Relaxed point defects in Dy3InSe6 (Pnnm)

Each is one defect in a periodic cell, named by the atoms that it adds and removes. Nearby atoms may have rearranged, and its site needn't be the most stable one. Unless it was free, the lattice is the bulk crystal's, which may come from another functional.

One Se vacancy (Dy36In12Se71, charge +2), loosely relaxed in r2SCAN:
119
Lattice="0 0 11.9841 14.0504 0 0 0 17.2891 0" pbc="T T T"
In 0.019 0.007 -0.001
Se 6.725 1.826 0.001
Dy 3.528 1.865 -0.001
Dy 9.689 2.505 0.001
Se 1.624 4.414 -0.001
Dy 6.511 4.755 -0.001
Se 11.525 4.941 -0.001
Se 8.402 7.13 -0.001
Se 2.909 8.425 0
In 0.055 8.685 0
Se 11.36 8.998 0.001
Se 2.575 12.313 0.002
Dy 7.629 12.737 0.002
Se 12.432 12.898 0.001
Se 1.558 15.227 0.001
Dy 10.56 15.464 0.001
Se 8.467 10.715 1.881
Se 5.425 12.918 1.932
In 7.023 0.03 2.012
Se 9.737 0.349 1.997
Se 1.379 1.533 1.99
Se 4.485 3.726 2.003
Dy 13.536 3.887 1.995
Se 8.64 4.262 1.996
Dy 2.677 6.152 1.999
Se 5.488 6.633 1.967
Dy 10.583 6.768 1.98
Se 13.817 6.855 1.977
Se 0.277 10.479 2.01
Dy 11.347 11.155 1.988
Dy 0.501 13.42 1.999
Se 9.581 13.588 2.006
Se 12.686 15.77 1.998
Se 4.313 16.919 1.992
Dy 3.305 10.528 2.129
In 7.216 8.512 2.201
Se 5.633 10.16 3.943
In 0.011 0.008 3.992
Dy 3.519 1.844 3.994
Se 6.728 1.81 4.009
Se 12.496 2.045 3.99
Dy 9.686 2.503 3.996
Se 1.614 4.39 3.987
Dy 6.484 4.732 3.988
Se 11.528 4.951 3.982
Se 8.422 7.061 4.044
Se 2.694 8.295 4.017
In 14.022 8.643 4.004
Se 11.307 9.004 3.976
Se 2.515 12.356 4.045
Dy 7.545 12.526 3.995
Se 12.424 12.905 3.989
Dy 4.375 14.765 3.976
Se 1.561 15.245 3.989
Se 7.293 15.447 3.979
Dy 10.541 15.448 4.006
Se 9.722 0.336 5.991
Se 1.374 1.527 5.991
Se 4.474 3.696 5.994
Dy 13.524 3.874 5.992
Se 8.642 4.26 5.99
Dy 2.65 6.113 5.993
Se 5.457 6.582 5.989
Dy 10.638 6.8 5.994
Se 13.738 6.826 5.992
In 6.947 8.665 5.985
Se 0.252 10.462 5.993
Dy 3.512 10.464 5.99
Se 8.547 10.669 5.995
Dy 11.375 11.158 5.994
Se 5.412 13.001 5.994
Dy 0.494 13.423 5.992
Se 9.561 13.573 5.989
Se 12.685 15.772 5.993
Se 4.306 16.902 5.994
In 7.013 17.25 5.992
Se 8.423 7.061 7.94
Se 2.515 12.356 7.94
In 0.011 0.008 7.991
Dy 3.52 1.842 7.989
Se 6.727 1.811 7.977
Se 12.496 2.045 7.991
Dy 9.686 2.503 7.992
Se 1.613 4.39 7.996
Dy 6.485 4.732 7.992
Se 11.527 4.949 8.001
Se 2.695 8.296 7.968
In 14.023 8.642 7.981
Se 11.308 9.004 8.01
Se 5.633 10.161 8.037
Dy 7.546 12.525 7.992
Se 12.424 12.906 7.997
Dy 4.375 14.766 8.005
Se 1.562 15.245 7.996
Se 7.294 15.447 8.005
Dy 10.541 15.446 7.98
In 7.208 8.517 9.77
Dy 3.306 10.531 9.855
In 7.023 0.031 9.972
Se 9.738 0.348 9.984
Se 1.38 1.533 9.992
Se 4.484 3.727 9.983
Dy 13.536 3.887 9.988
Se 8.639 4.262 9.986
Dy 2.677 6.151 9.984
Se 5.488 6.632 10.012
Dy 10.583 6.769 10.005
Se 13.817 6.854 10.007
Se 0.277 10.479 9.975
Dy 11.346 11.155 9.997
Dy 0.501 13.421 9.985
Se 9.581 13.586 9.976
Se 12.686 15.77 9.988
Se 4.314 16.92 9.995
Se 8.465 10.714 10.109
Se 5.427 12.918 10.056
Se 12.502 2.046 11.983
Dy 4.358 14.785 11.982
Se 7.315 15.525 11.983

One Dy vacancy (Dy35In12Se72, charge -3), relaxed in r2SCAN:
119
Lattice="0 0 11.9841 14.0504 0 0 0 17.2891 0" pbc="T T T"
In 0.01 8.659 -0.001
Dy 7.431 12.612 0.001
Dy 0.577 13.42 1.946
Se 9.736 0.384 2.019
Se 1.355 1.531 2.001
Se 4.464 3.713 1.984
Dy 13.518 3.87 1.988
Se 8.642 4.275 1.988
Dy 2.658 6.133 1.989
Se 5.475 6.6 1.992
Dy 10.534 6.79 1.995
Se 13.753 6.814 1.989
In 7.023 8.659 2
Se 0.255 10.449 2.018
Dy 3.532 10.575 1.973
Se 8.58 10.698 1.975
Dy 11.382 11.166 1.997
Se 5.445 13.007 2.016
Se 9.576 13.582 2.011
Se 12.66 15.751 2.02
Se 4.302 17.049 2.044
In 6.963 17.246 1.965
Dy 4.39 14.788 3.864
Dy 3.541 1.809 3.971
Se 6.794 1.844 3.988
Se 12.497 2.046 4
Dy 9.684 2.509 3.993
Se 1.599 4.391 3.993
Dy 6.488 4.739 3.988
Se 11.502 4.947 3.993
Se 8.388 7.109 3.989
Se 2.71 8.286 3.991
In 14.044 8.636 3.991
Se 11.323 8.987 4.002
Se 5.668 10.143 4.018
Se 2.546 12.343 3.997
Dy 7.509 12.53 3.975
Se 12.459 12.896 3.992
Se 1.564 15.237 3.997
Dy 10.515 15.441 3.995
Se 7.332 15.483 4.001
In 0.009 17.283 3.968
In 7.008 0.021 5.987
Se 9.745 0.363 5.989
Se 1.367 1.523 5.988
Se 4.477 3.691 5.989
Dy 13.523 3.888 5.988
Se 8.638 4.283 5.987
Dy 2.663 6.135 5.99
Se 5.475 6.584 5.988
Dy 10.523 6.798 5.991
Se 13.754 6.823 5.989
In 7.008 8.656 5.991
Se 0.284 10.454 5.99
Dy 3.523 10.517 5.989
Se 8.588 10.691 5.996
Dy 11.387 11.17 5.99
Se 5.396 13.059 5.992
Dy 0.541 13.401 5.99
Se 9.575 13.589 5.986
Se 12.686 15.764 5.988
Se 4.326 16.938 5.991
Dy 3.537 1.81 8.002
Se 6.795 1.842 7.99
Se 12.497 2.047 7.976
Dy 9.683 2.511 7.992
Se 1.598 4.391 7.984
Dy 6.488 4.738 7.988
Se 11.502 4.948 7.986
Se 8.387 7.109 7.991
Se 2.712 8.287 7.989
In 14.045 8.636 7.988
Se 11.324 8.985 7.98
Se 5.668 10.146 7.964
Se 2.545 12.342 7.985
Dy 7.509 12.532 8.011
Se 12.458 12.898 7.986
Se 1.564 15.237 7.984
Dy 10.514 15.44 7.984
Se 7.334 15.487 7.973
In 0.008 17.282 7.996
Dy 4.389 14.787 8.113
Se 4.303 17.052 9.934
Se 9.737 0.383 9.954
Se 1.355 1.53 9.975
Se 4.463 3.712 9.996
Dy 13.517 3.871 9.99
Se 8.641 4.277 9.987
Dy 2.658 6.134 9.99
Se 5.476 6.6 9.98
Dy 10.534 6.789 9.988
Se 13.752 6.817 9.992
In 7.023 8.659 9.985
Se 0.251 10.447 9.964
Dy 3.537 10.579 10.006
Se 8.58 10.699 10.014
Dy 11.383 11.167 9.98
Se 5.444 13.011 9.97
Dy 0.575 13.419 10.033
Se 9.576 13.582 9.963
Se 12.659 15.752 9.958
In 6.964 17.247 10.012
Dy 3.534 1.756 11.979
Se 6.772 1.844 11.981
Se 12.519 1.993 11.98
Dy 9.692 2.476 11.981
Se 1.599 4.368 11.98
Dy 6.488 4.743 11.98
Se 11.502 4.918 11.982
Se 8.391 7.11 11.983
Se 2.711 8.269 11.98
Se 11.334 8.986 11.982
Se 5.656 10.159 11.983
Se 2.462 12.226 11.982
Se 12.434 12.901 11.982
Se 1.645 15.215 11.981
Se 7.525 15.52 11.981
Dy 10.492 15.452 11.982
In 0.034 17.189 11.975

One Dy vacancy (Dy35In12Se72, charge -2, atomic moments summing to 0.7 μB), loosely relaxed in r2SCAN:
119
Lattice="0 0 11.9841 14.0504 0 0 0 17.2891 0" pbc="T T T"
Dy 9.694 2.474 0.001
Se 11.335 8.995 0
Se 5.639 10.162 0
Se 2.431 12.188 -0.001
Dy 7.436 12.611 0
Se 1.652 15.168 0.001
Se 9.74 0.377 2.026
Se 1.357 1.521 1.99
Se 4.47 3.715 1.985
Dy 13.515 3.864 1.985
Se 8.645 4.275 1.988
Dy 2.661 6.127 1.994
Se 5.475 6.602 1.993
Dy 10.537 6.784 1.991
Se 13.753 6.819 1.991
In 7.035 8.649 1.997
Se 0.276 10.454 1.998
Dy 3.549 10.518 2.006
Se 8.567 10.704 1.978
Dy 11.369 11.172 1.997
Se 5.426 13.039 1.99
Dy 0.55 13.429 1.972
Se 9.572 13.585 2.011
Se 12.673 15.76 2.007
Se 4.3 17.052 2.043
In 6.963 17.248 1.957
Dy 4.384 14.808 3.868
In 0.011 -0.001 3.978
Dy 3.545 1.813 3.971
Se 6.792 1.832 3.984
Se 12.493 2.045 3.998
Dy 9.68 2.51 3.996
Se 1.598 4.382 3.988
Dy 6.493 4.737 3.987
Se 11.506 4.948 3.99
Se 8.394 7.114 3.988
Se 2.712 8.284 3.993
In 0 8.635 3.991
Se 11.333 8.994 3.994
Se 5.667 10.15 4.017
Se 2.545 12.332 3.984
Dy 7.495 12.537 3.973
Se 12.454 12.898 3.994
Se 1.561 15.236 4.005
Dy 10.516 15.446 3.992
Se 7.326 15.484 3.995
In 7.006 0.02 5.992
Se 9.743 0.352 5.985
Se 1.367 1.525 5.988
Se 4.483 3.694 5.989
Dy 13.52 3.885 5.988
Se 8.64 4.286 5.986
Dy 2.665 6.121 5.988
Se 5.477 6.587 5.986
Dy 10.531 6.791 5.99
Se 13.755 6.826 5.99
In 7.021 8.648 5.991
Se 0.287 10.455 5.992
Dy 3.52 10.512 5.989
Se 8.578 10.701 5.995
Dy 11.38 11.173 5.99
Se 5.383 13.072 5.991
Dy 0.537 13.401 5.993
Se 9.566 13.596 5.988
Se 12.684 15.762 5.99
Se 4.324 16.947 5.99
In 0.011 0 7.99
Dy 3.543 1.813 8.005
Se 6.794 1.839 7.994
Se 12.494 2.045 7.977
Dy 9.682 2.51 7.985
Se 1.597 4.384 7.987
Dy 6.493 4.739 7.987
Se 11.505 4.948 7.988
Se 8.394 7.115 7.99
Se 2.713 8.284 7.982
In 0.002 8.636 7.99
Se 11.335 8.997 7.99
Se 5.668 10.154 7.966
Se 2.546 12.335 7.994
Dy 7.498 12.537 8.013
Se 12.452 12.899 7.987
Se 1.562 15.238 7.979
Dy 10.514 15.447 7.982
Se 7.326 15.483 7.984
Dy 4.384 14.807 8.111
Se 4.301 17.053 9.938
Se 9.74 0.382 9.95
Se 1.359 1.524 9.985
Se 4.469 3.717 9.995
Dy 13.516 3.864 9.992
Se 8.646 4.274 9.987
Dy 2.662 6.127 9.985
Se 5.477 6.604 9.98
Dy 10.538 6.785 9.988
Se 13.755 6.818 9.987
In 7.037 8.65 9.983
Se 0.284 10.46 9.986
Dy 3.55 10.524 9.972
Se 8.568 10.706 10.013
Dy 11.371 11.174 9.984
Se 5.423 13.038 9.994
Dy 0.551 13.432 10.011
Se 9.573 13.584 9.963
Se 12.672 15.76 9.971
In 6.964 17.252 10.017
Dy 3.549 1.762 11.979
Se 6.777 1.849 11.98
Se 12.519 1.989 11.979
Se 1.597 4.378 11.98
Dy 6.493 4.745 11.979
Se 11.508 4.919 11.981
Se 8.394 7.112 11.981
Se 2.711 8.279 11.981
In 0.001 8.642 11.982
Se 12.434 12.902 11.983
Se 7.514 15.508 11.978
Dy 10.488 15.46 11.98
In 0.052 17.193 11.975

One In vacancy (Dy36In11Se72, charge -3), loosely relaxed in r2SCAN:
119
Lattice="0 0 11.9841 14.0504 0 0 0 17.2891 0" pbc="T T T"
Se 6.757 1.81 0
Dy 9.816 2.521 0.001
Se 11.508 4.997 0
Se 8.381 7.118 0
In 0 8.644 -0.001
Se 11.335 9.019 0.001
Se 5.67 10.171 0
Se 2.543 12.292 -0.001
Dy 7.567 12.578 0.002
Se 12.472 12.936 0
Se 1.543 15.363 0.002
Se 7.293 15.479 0
Dy 10.691 15.566 0.002
Dy 13.476 3.787 1.943
Dy 0.576 13.505 1.946
In 7.025 0 1.986
Se 9.729 0.358 2.004
Se 4.459 3.684 1.972
Se 8.635 4.268 1.993
Dy 2.648 6.101 1.99
Se 5.465 6.587 1.989
Dy 10.545 6.793 1.997
Se 13.759 6.818 1.993
In 7.025 8.645 1.997
Se 0.293 10.472 1.995
Dy 3.506 10.5 1.996
Se 8.585 10.703 1.996
Dy 11.404 11.189 1.991
Se 5.415 13.021 1.996
Se 9.594 13.608 1.971
Se 4.32 16.93 2.007
Se 1.385 1.553 2.05
Se 12.665 15.738 2.053
In 0.004 0.001 3.783
Se 6.748 1.826 3.997
Dy 3.443 1.869 3.994
Se 12.479 2.038 4.016
Dy 9.681 2.502 3.989
Se 1.587 4.425 4.005
Dy 6.476 4.739 3.983
Se 11.495 4.949 3.992
Se 8.383 7.115 3.996
Se 2.72 8.293 3.982
In 0 8.646 3.984
Se 11.332 8.997 3.985
Se 5.669 10.175 3.995
Se 2.557 12.341 3.995
Dy 7.574 12.552 3.988
Se 12.464 12.864 4.009
Dy 4.371 14.788 3.987
Se 1.575 15.252 4.025
Dy 10.611 15.421 3.998
Se 7.303 15.464 3.996
In 7.026 0 5.991
Se 9.731 0.351 5.99
Se 1.348 1.511 5.989
Se 4.467 3.718 5.992
Dy 13.528 3.876 5.99
Se 8.619 4.265 5.99
Dy 2.655 6.141 5.991
Se 5.47 6.598 5.989
Dy 10.541 6.784 5.992
Se 13.748 6.834 5.991
In 7.025 8.645 5.992
Se 0.303 10.455 5.992
Dy 3.51 10.506 5.991
Se 8.58 10.691 5.995
Dy 11.396 11.148 5.993
Se 5.432 13.024 5.994
Dy 0.524 13.412 5.993
Se 9.584 13.57 5.991
Se 12.704 15.777 5.994
Se 4.32 16.938 5.994
Se 6.749 1.825 7.987
Dy 3.442 1.868 7.986
Se 12.48 2.037 7.961
Dy 9.682 2.501 7.997
Se 1.587 4.425 7.974
Dy 6.477 4.738 7.996
Se 11.494 4.948 7.988
Se 8.382 7.115 7.988
Se 2.719 8.293 7.998
In 0 8.644 7.999
Se 11.331 8.996 8.001
Se 5.669 10.174 7.987
Se 2.557 12.339 7.991
Dy 7.575 12.551 8.001
Se 12.464 12.864 7.979
Dy 4.372 14.786 7.996
Se 1.575 15.252 7.964
Dy 10.61 15.419 7.988
Se 7.305 15.465 7.986
In 0.001 -0.001 8.204
Se 1.386 1.552 9.93
Se 12.667 15.737 9.934
In 7.026 -0.001 9.998
Se 9.73 0.358 9.977
Se 4.458 3.681 10.012
Dy 13.476 3.786 10.038
Se 8.637 4.267 9.988
Dy 2.647 6.1 9.991
Se 5.465 6.587 9.987
Dy 10.544 6.789 9.987
Se 13.758 6.817 9.988
In 7.025 8.644 9.987
Se 0.292 10.47 9.99
Dy 3.505 10.496 9.986
Se 8.585 10.702 9.993
Dy 11.404 11.188 9.993
Se 5.416 13.02 9.991
Dy 0.576 13.502 10.039
Se 9.593 13.606 10.011
Se 4.321 16.931 9.979
Dy 3.364 1.722 11.983
Se 12.51 1.925 11.979
Se 1.581 4.354 11.982
Dy 6.485 4.712 11.981
Se 2.717 8.27 11.981
Dy 4.237 14.767 11.981

One interstitial Se atom (Dy36In12Se73, charge -2), loosely relaxed in r2SCAN:
121
Lattice="0 0 11.9841 14.0504 0 0 0 17.2891 0" pbc="T T T"
In 0.111 0.086 0.001
Dy 9.639 2.501 -0.001
Se 1.191 4.444 -0.001
Se 11.428 4.951 0.002
Se 8.467 7.228 0.001
Se 2.683 8.405 0.001
In 0.003 8.683 0.001
Se 11.36 9.044 0
Se 5.701 10.134 0.001
Se 2.578 12.364 0
Dy 7.569 12.54 0.001
Se 12.476 12.938 0
Se 1.562 15.25 0.001
In 6.967 0.04 1.985
Se 9.703 0.331 1.976
Se 1.327 1.544 2.002
Dy 13.396 3.873 2.024
Se 8.652 4.264 2.036
Dy 2.6 6.128 2.033
Dy 10.563 6.814 2.015
Se 13.705 6.871 2.011
Se 0.289 10.501 2.01
Dy 3.539 10.487 1.98
Se 8.611 10.707 2.009
Dy 11.419 11.184 1.992
Se 5.446 12.995 1.985
Dy 0.557 13.413 1.997
Se 9.599 13.598 1.97
Se 12.697 15.772 1.996
Se 4.305 16.87 2.036
In 7.065 8.666 2.092
Se 5.559 6.647 2.204
Se 4.452 3.551 2.45
Se 12.438 2.013 4.012
Dy 9.666 2.472 4
Se 1.477 4.383 4.02
Se 11.485 4.949 4.009
Se 2.708 8.302 4.014
In 0.008 8.67 3.999
Se 11.346 9.049 3.995
Se 5.672 10.186 4.016
Se 2.57 12.34 3.994
Dy 7.58 12.53 4.003
Se 12.463 12.927 3.996
Dy 4.394 14.747 3.976
Se 1.578 15.252 3.993
Se 7.35 15.427 3.968
Dy 10.553 15.426 3.986
In 14.016 17.272 3.97
Dy 3.456 1.643 4.064
Se 6.827 1.745 4.054
Dy 6.479 4.706 4.05
Se 8.465 7.11 4.056
Se 9.804 0.28 5.989
Se 1.279 1.48 5.989
Se 4.426 3.608 5.992
Dy 13.459 3.9 5.99
Se 8.649 4.227 5.99
Dy 2.629 6.059 5.993
Se 5.441 6.566 5.989
Dy 10.606 6.845 5.995
Se 13.734 6.865 5.992
In 7.033 8.603 5.997
Se 0.288 10.495 5.993
Dy 3.518 10.482 5.992
Se 8.587 10.677 5.996
Dy 11.399 11.174 5.992
Se 5.449 13.013 5.993
Dy 0.563 13.407 5.993
Se 9.6 13.573 5.989
Se 12.712 15.73 5.992
Se 4.356 16.849 5.993
In 7.113 17.184 5.991
Dy 3.448 1.639 7.917
Se 6.833 1.743 7.928
Dy 6.477 4.704 7.93
Se 8.467 7.107 7.932
Se 12.437 2.015 7.967
Dy 9.665 2.471 7.985
Se 1.479 4.38 7.964
Se 11.487 4.95 7.976
Se 2.707 8.302 7.968
In 0.008 8.671 7.985
Se 11.345 9.048 7.992
Se 5.671 10.185 7.971
Se 2.57 12.339 7.993
Dy 7.58 12.53 7.984
Se 12.463 12.927 7.989
Dy 4.395 14.746 8.005
Se 1.579 15.252 7.993
Se 7.349 15.426 8.012
Dy 10.552 15.426 7.996
In 14.013 17.271 8.008
Se 4.458 3.541 9.531
Se 5.559 6.648 9.774
Se 8.652 4.264 9.944
In 7.07 8.662 9.903
Se 4.306 16.87 9.947
In 6.966 0.041 9.995
Se 9.704 0.329 10.003
Se 1.327 1.542 9.982
Dy 13.398 3.87 9.959
Dy 2.593 6.136 9.952
Dy 10.564 6.813 9.975
Se 13.703 6.871 9.972
Se 0.288 10.5 9.977
Dy 3.54 10.485 10.005
Se 8.611 10.708 9.982
Dy 11.419 11.184 9.99
Se 5.446 12.994 10.002
Dy 0.557 13.414 9.988
Se 9.599 13.598 10.008
Se 12.697 15.771 9.987
Se 6.678 1.915 11.983
Se 12.416 2.001 11.982
Dy 3.44 2.537 11.981
Dy 6.699 4.964 11.98
Se 4.039 5.195 11.978
Dy 4.374 14.804 11.982
Se 7.302 15.496 11.982
Dy 10.558 15.488 11.983

One interstitial Se atom (Dy36In12Se73, charge -1, atomic moments summing to 0.8 μB), loosely relaxed in r2SCAN:
121
Lattice="0 0 11.9841 14.0504 0 0 0 17.2891 0" pbc="T T T"
In 0.057 0.047 0.009
Se 6.68 1.93 0.002
Se 12.423 2.008 0.001
Dy 3.528 2.169 0.018
Se 1.25 4.389 0.001
Se 2.712 8.315 0
Se 11.386 9.053 0
Se 2.57 12.351 -0.001
Dy 7.561 12.552 0.001
Se 12.47 12.93 0.002
Se 1.559 15.246 0.004
Se 7.293 15.511 -0.001
Dy 10.539 15.481 0.002
In 6.987 0.053 1.988
Se 9.713 0.341 1.981
Se 1.313 1.53 1.998
Dy 13.408 3.884 2.018
Se 8.682 4.274 2.038
Dy 2.625 6.084 1.983
Dy 10.581 6.827 2.007
Se 13.723 6.859 2.001
Se 0.312 10.481 2.006
Dy 3.522 10.484 1.987
Se 8.6 10.717 2.008
Dy 11.414 11.179 1.994
Se 5.431 13.019 1.988
Dy 0.557 13.401 1.998
Se 9.587 13.608 1.98
Se 12.689 15.761 1.996
Se 4.301 16.939 2.006
Se 5.544 6.627 2.083
In 7.034 8.686 2.076
Se 4.42 3.587 2.477
Se 6.816 1.784 4.036
Se 12.439 2.023 4.008
Dy 9.672 2.485 4.004
Se 1.473 4.387 4.016
Dy 6.487 4.73 4.04
Se 11.486 4.957 4.01
Se 8.432 7.124 4.022
Se 2.716 8.268 3.986
In 0.015 8.653 3.995
Se 11.347 9.039 3.993
Se 5.662 10.193 4.012
Se 2.568 12.344 3.994
Dy 7.569 12.547 4
Se 12.465 12.919 3.997
Dy 4.384 14.77 3.977
Se 1.573 15.257 3.993
Dy 10.543 15.432 3.993
Se 7.32 15.459 3.976
In 13.989 17.26 3.974
Dy 3.384 1.673 4.082
Se 9.78 0.298 5.989
Se 1.251 1.487 6
Se 4.419 3.632 5.997
Dy 13.455 3.907 5.994
Se 8.645 4.254 5.986
Dy 2.627 6.068 5.994
Se 5.446 6.585 5.981
Dy 10.581 6.84 5.991
Se 13.738 6.862 5.994
In 7.038 8.621 5.985
Se 0.308 10.478 5.992
Dy 3.497 10.472 5.99
Se 8.583 10.694 5.994
Dy 11.4 11.17 5.991
Se 5.432 13.032 5.992
Dy 0.563 13.402 5.994
Se 9.589 13.589 5.992
Se 12.703 15.735 5.996
Se 4.33 16.885 5.996
In 7.078 17.236 5.992
Dy 3.39 1.689 7.913
Se 6.814 1.786 7.947
Dy 6.491 4.738 7.926
Se 8.437 7.126 7.95
Se 12.438 2.022 7.981
Dy 9.672 2.482 7.969
Se 1.486 4.382 7.975
Se 11.49 4.959 7.966
Se 2.716 8.272 7.991
In 0.015 8.657 7.99
Se 11.347 9.041 7.991
Se 5.663 10.196 7.966
Se 2.569 12.343 7.988
Dy 7.57 12.549 7.984
Se 12.465 12.918 7.989
Dy 4.384 14.769 8.006
Se 1.571 15.254 7.998
Dy 10.542 15.436 7.996
Se 7.319 15.459 8.007
In 14 17.266 8.036
Se 4.453 3.59 9.53
Se 8.69 4.274 9.929
Se 5.548 6.639 9.873
In 7.039 8.69 9.891
In 6.98 0.055 9.997
Se 9.708 0.342 9.997
Se 1.318 1.532 9.997
Dy 13.411 3.881 9.969
Dy 2.622 6.098 10.008
Dy 10.585 6.829 9.974
Se 13.725 6.856 9.979
Se 0.312 10.484 9.979
Dy 3.523 10.483 9.993
Se 8.602 10.72 9.98
Dy 11.415 11.18 9.991
Se 5.432 13.018 9.998
Dy 0.557 13.403 9.989
Se 9.588 13.609 10.002
Se 12.686 15.76 9.995
Se 4.299 16.936 9.981
Dy 9.666 2.49 11.982
Se 4.191 4.816 11.974
Dy 6.853 4.995 11.964
Se 11.443 4.952 11.981
Se 8.512 7.283 11.978
In 0.023 8.668 11.983
Se 5.685 10.157 11.982
Dy 4.368 14.805 11.983

One interstitial Dy atom (Dy37In12Se72, charge +3), relaxed in r2SCAN:
121
Lattice="0 0 11.9841 14.0504 0 0 0 17.2891 0" pbc="T T T"
In 14.042 0.013 0.001
Dy 3.473 1.821 0
Se 6.744 1.769 0.001
Se 12.477 2.046 -0.001
Dy 9.686 2.465 0.002
Se 1.584 4.376 -0.001
Dy 6.52 4.564 0.001
Se 11.463 4.945 0
Se 8.205 7.182 0.003
Dy 5.43 7.895 0
Se 2.719 8.25 0.002
In 13.851 8.671 0.001
Se 11.2 8.986 0
Se 2.511 12.392 -0.001
Dy 7.573 12.642 0.001
Se 12.449 12.912 0
Se 1.552 15.273 0.001
Dy 10.563 15.467 0.001
Se 9.737 0.34 1.995
Se 1.35 1.533 1.999
Se 4.466 3.701 1.99
Dy 13.497 3.868 1.997
Se 8.621 4.248 1.99
Dy 2.577 6.081 2.047
Dy 10.554 6.742 2.012
Se 13.764 6.833 1.981
Se 0.31 10.451 1.971
Dy 3.441 10.636 2.028
Se 8.593 10.762 1.992
Dy 11.402 11.185 2.002
Se 5.412 13.092 2.018
Dy 0.515 13.44 1.994
Se 9.584 13.612 1.984
Se 12.686 15.775 2.001
Se 4.307 16.96 2.001
In 7.025 17.257 2.012
Se 5.485 6.565 2.26
In 7.292 8.651 2.52
Dy 3.489 1.814 3.992
Se 6.743 1.781 3.997
Se 12.488 2.037 3.995
Dy 9.696 2.457 3.99
Se 1.584 4.372 4.013
Se 11.516 4.943 3.987
Se 2.711 8.296 3.99
In 0.003 8.659 3.99
Se 11.331 9 3.974
Se 5.641 10.221 4.002
Se 2.524 12.366 4.024
Dy 7.562 12.573 4.013
Se 12.446 12.906 3.995
Dy 4.364 14.813 4.006
Se 1.561 15.257 3.994
Dy 10.549 15.44 3.999
Se 7.326 15.468 4.006
In 14.043 17.285 3.997
Dy 6.517 4.62 4.064
Se 8.465 6.979 4.102
Se 9.749 0.337 5.991
Se 1.355 1.521 5.992
Se 4.458 3.679 5.994
Dy 13.507 3.869 5.993
Se 8.659 4.207 5.992
Dy 2.655 6.143 5.994
Se 5.484 6.56 5.99
Dy 10.721 6.846 5.995
Se 13.762 6.835 5.992
In 6.933 8.679 5.991
Se 0.276 10.464 5.991
Dy 3.432 10.485 5.989
Se 8.567 10.666 5.994
Dy 11.39 11.155 5.993
Se 5.408 13.032 5.992
Dy 0.516 13.429 5.992
Se 9.581 13.566 5.99
Se 12.687 15.765 5.993
Se 4.312 16.957 5.992
In 7.035 17.267 5.992
Dy 6.515 4.619 7.92
Se 8.463 6.981 7.886
Dy 3.489 1.814 7.992
Se 6.743 1.782 7.988
Se 12.487 2.038 7.988
Dy 9.696 2.458 8.001
Se 1.585 4.371 7.972
Se 11.514 4.945 7.999
Se 2.712 8.3 7.995
In 0.003 8.661 7.993
Se 11.331 8.999 8.013
Se 5.64 10.223 7.977
Se 2.524 12.366 7.958
Dy 7.562 12.574 7.973
Se 12.446 12.908 7.99
Dy 4.364 14.813 7.973
Se 1.56 15.257 7.992
Dy 10.549 15.441 7.986
Se 7.326 15.468 7.976
In 14.043 17.286 7.988
In 7.284 8.655 9.463
Se 5.485 6.564 9.725
Dy 2.575 6.084 9.937
Se 9.737 0.34 9.987
Se 1.35 1.533 9.984
Se 4.466 3.702 9.998
Dy 13.496 3.869 9.988
Se 8.619 4.248 9.993
Dy 10.549 6.743 9.978
Se 13.765 6.836 10.003
Se 0.31 10.45 10.014
Dy 3.441 10.636 9.951
Se 8.591 10.762 9.996
Dy 11.401 11.186 9.982
Se 5.411 13.094 9.966
Dy 0.515 13.44 9.989
Se 9.584 13.612 9.996
Se 12.686 15.775 9.985
Se 4.308 16.961 9.984
In 7.025 17.257 9.972
Se 5.587 10.48 11.982
Dy 4.352 14.821 11.982
Se 7.304 15.491 11.983
